Relaxed structures: Fm-3m Pt(111) on C2/m MnPS3(001)

13 cells of Pt(111) on 3 of MnPS3(001), with [13-4] along [010]; the film is strained by +4.0% and +4.0% in the plane and −4.6% along its normal. The learned potential PET-MAD placed the film on the substrate, for up to three pairs of terminations. DFT then relaxed up to 6 Å on each side of the interface, with the rest of the substrate held and the rest of the film rigid, and the same atoms of each slab alone.

The interface (Mn18P18Pt78S54), relaxed in r2SCAN+rVV10:
168
Lattice="0 10.4383 0 -9.0411 5.2192 0 0 0 43.2" pbc="T T F"
S -2.995 3.523 6.903
S -5.934 5.219 6.911
S -9.023 6.915 6.903
S -2.995 6.915 6.903
S -6.009 8.742 6.903
S -8.947 10.438 6.911
S -2.92 10.438 6.911
S -6.009 12.134 6.903
S -9.023 13.962 6.903
P -3.972 5.219 7.423
P -6.986 10.438 7.423
P -0.959 10.438 7.423
Mn -0.961 3.475 8.521
Mn -6.989 6.963 8.521
Mn -0.961 6.963 8.521
Mn -3.975 8.694 8.521
Mn -3.975 12.182 8.521
Mn -6.989 13.913 8.521
P -3.978 5.219 9.618
P -6.992 10.438 9.618
P -0.964 10.438 9.618
S -1.941 1.696 10.137
S -4.955 3.523 10.137
S -8.044 5.219 10.13
S -2.017 5.219 10.13
S -4.955 6.915 10.137
S -7.968 8.742 10.137
S -1.941 8.742 10.137
S -5.03 10.438 10.13
S -7.968 12.134 10.137
S -1.008 3.523 13.4
S -3.946 5.219 13.408
S -7.035 6.915 13.4
S -1.008 6.915 13.4
S -4.022 8.742 13.4
S -6.96 10.438 13.408
S -0.932 10.438 13.408
S -4.022 12.134 13.4
S -7.035 13.962 13.4
P -8.012 5.219 13.92
P -1.985 5.219 13.92
P -4.998 10.438 13.92
Mn -1.988 1.744 15.017
Mn -5.001 3.475 15.017
Mn -5.001 6.963 15.017
Mn -8.015 8.694 15.017
Mn -1.988 8.694 15.017
Mn -8.015 12.182 15.017
P -8.018 5.219 16.114
P -1.99 5.219 16.114
P -5.004 10.438 16.114
S -2.967 3.523 16.634
S -6.057 5.219 16.626
S -0.029 5.219 16.626
S -8.995 6.915 16.634
S -2.967 6.915 16.634
S -5.981 8.742 16.634
S -3.043 10.438 16.626
S -5.981 12.134 16.634
S -8.995 13.962 16.634
S -1.931 1.686 19.925
S -4.923 10.454 19.885
S -8.078 12.138 19.929
S -5.027 3.543 19.967
S -1.909 5.232 19.959
S -8.04 8.778 19.979
S -2.001 8.758 19.976
S -7.872 5.251 20.11
S -4.97 6.873 20.067
P -2.974 10.471 20.491
P -9.025 10.463 20.639
P -5.915 5.192 20.805
Mn -2.957 3.44 21.399
Mn -5.984 8.71 21.415
Mn -6.058 12.202 21.397
Mn -2.966 6.94 21.537
Mn -8.909 6.962 21.534
Mn -9.002 13.938 21.45
P -3.002 10.546 22.7
P -0.025 5.326 22.99
S -0.824 3.371 23.124
S -3.657 5.073 23.118
S -6.962 10.457 23.056
S -4.131 12.26 23.072
S -7.139 13.808 23.087
P -5.86 5.139 23.23
S -6.815 7.082 23.153
S -1.085 7.237 23.169
S -4.033 8.837 23.184
S -1.004 10.605 23.409
Pt -0.426 5.968 25.186
Pt -3.036 4.328 25.308
Pt -6.747 10.481 25.326
Pt -4.622 12.469 25.305
Pt -7.423 13.307 25.314
Pt -0.277 3.2 25.356
Pt -6.522 7.676 25.359
Pt -4.144 9.575 25.426
Pt -2.01 11.499 25.432
Pt -5.715 4.992 25.474
Pt -8.428 5.525 25.505
Pt -3.606 6.945 25.55
Pt -1.353 8.664 25.461
Pt -1.8 2.913 27.533
Pt -8.582 10.086 27.519
Pt -6.4 12.06 27.522
Pt -4.452 3.679 27.588
Pt -2.269 5.707 27.577
Pt -8.071 7.324 27.579
Pt -0.126 7.574 27.565
Pt -5.852 9.224 27.567
Pt -3.706 11.227 27.599
Pt -7.222 4.408 27.68
Pt -5.207 6.509 27.67
Pt -3.006 8.452 27.689
Pt -0.962 10.359 27.68
Pt -0.552 1.671 29.737
Pt -1.176 4.458 29.728
Pt -3.959 5.272 29.749
Pt -6.809 6.099 29.746
Pt -7.468 8.885 29.733
Pt -5.354 10.854 29.742
Pt -8.077 11.662 29.734
Pt -3.283 2.443 29.75
Pt -1.819 7.245 29.761
Pt -4.676 8.081 29.777
Pt -2.589 10.07 29.787
Pt -6.026 13.657 29.759
Pt -8.831 14.455 29.796
Pt -2.109 1.241 31.898
Pt -0.023 3.248 31.898
Pt -2.805 4.051 31.898
Pt -5.587 4.854 31.898
Pt -8.368 5.657 31.898
Pt -0.718 6.058 31.898
Pt -3.5 6.861 31.898
Pt -6.282 7.664 31.898
Pt -1.414 8.869 31.898
Pt -4.196 9.672 31.898
Pt -6.977 10.475 31.898
Pt -4.891 12.482 31.898
Pt -7.673 13.285 31.898
Pt -1.643 2.849 34.041
Pt -4.425 3.652 34.041
Pt -7.206 4.455 34.041
Pt -2.338 5.659 34.041
Pt -5.12 6.462 34.041
Pt -7.902 7.265 34.041
Pt -0.252 7.666 34.041
Pt -3.034 8.469 34.041
Pt -5.816 9.272 34.041
Pt -8.597 10.075 34.041
Pt -0.947 10.477 34.041
Pt -3.729 11.28 34.041
Pt -6.511 12.083 34.041
Pt -0.479 1.648 36.216
Pt -3.261 2.451 36.216
Pt -1.174 4.458 36.216
Pt -3.956 5.261 36.216
Pt -6.738 6.064 36.216
Pt -1.87 7.269 36.216
Pt -4.652 8.072 36.216
Pt -7.434 8.874 36.216
Pt -2.565 10.079 36.216
Pt -5.347 10.882 36.216
Pt -8.129 11.685 36.216
Pt -6.043 13.692 36.216
Pt -8.825 14.495 36.216

The strained slab of Fm-3m Pt(111) alone (Pt78), relaxed in r2SCAN+rVV10:
78
Lattice="0 10.4383 0 -9.0411 5.2192 0 0 0 24" pbc="T T F"
Pt -2.072 1.267 6.634
Pt -2.767 4.078 6.634
Pt -5.549 4.88 6.634
Pt -8.331 5.684 6.634
Pt -0.681 6.085 6.634
Pt -3.462 6.888 6.634
Pt -6.244 7.691 6.634
Pt -9.026 8.494 6.634
Pt -1.376 8.895 6.634
Pt -4.158 9.698 6.634
Pt -6.94 10.501 6.634
Pt -4.854 12.509 6.634
Pt -7.635 13.311 6.634
Pt -1.605 2.861 8.813
Pt -4.387 3.664 8.813
Pt -7.169 4.467 8.813
Pt -2.301 5.671 8.813
Pt -5.083 6.474 8.813
Pt -7.865 7.277 8.813
Pt -0.215 7.678 8.813
Pt -2.997 8.481 8.813
Pt -5.778 9.284 8.813
Pt -8.56 10.087 8.813
Pt -0.91 10.489 8.813
Pt -3.692 11.292 8.813
Pt -6.474 12.095 8.813
Pt -0.441 1.655 10.941
Pt -3.223 2.458 10.941
Pt -1.137 4.466 10.941
Pt -3.919 5.269 10.941
Pt -6.7 6.072 10.941
Pt -1.832 7.276 10.941
Pt -4.614 8.079 10.941
Pt -7.396 8.882 10.941
Pt -2.528 10.086 10.941
Pt -5.309 10.889 10.941
Pt -8.091 11.692 10.941
Pt -6.005 13.7 10.941
Pt -8.787 14.503 10.941
Pt -2.062 1.252 13.074
Pt -2.758 4.062 13.074
Pt -5.54 4.865 13.074
Pt -8.322 5.668 13.074
Pt -0.672 6.069 13.074
Pt -3.454 6.872 13.074
Pt -6.235 7.675 13.074
Pt -9.017 8.478 13.074
Pt -1.367 8.88 13.074
Pt -4.149 9.683 13.074
Pt -6.931 10.486 13.074
Pt -4.844 12.493 13.074
Pt -7.626 13.296 13.074
Pt -1.596 2.86 15.216
Pt -4.378 3.663 15.216
Pt -7.16 4.466 15.216
Pt -2.292 5.67 15.216
Pt -5.073 6.473 15.216
Pt -7.855 7.276 15.216
Pt -0.205 7.678 15.216
Pt -2.987 8.481 15.216
Pt -5.769 9.284 15.216
Pt -8.551 10.086 15.216
Pt -0.901 10.488 15.216
Pt -3.683 11.291 15.216
Pt -6.464 12.094 15.216
Pt -0.432 1.659 17.392
Pt -3.214 2.462 17.392
Pt -1.128 4.469 17.392
Pt -3.91 5.272 17.392
Pt -6.692 6.075 17.392
Pt -1.823 7.28 17.392
Pt -4.605 8.083 17.392
Pt -7.387 8.886 17.392
Pt -2.519 10.09 17.392
Pt -5.301 10.893 17.392
Pt -8.082 11.696 17.392
Pt -5.996 13.703 17.392
Pt -8.778 14.506 17.392
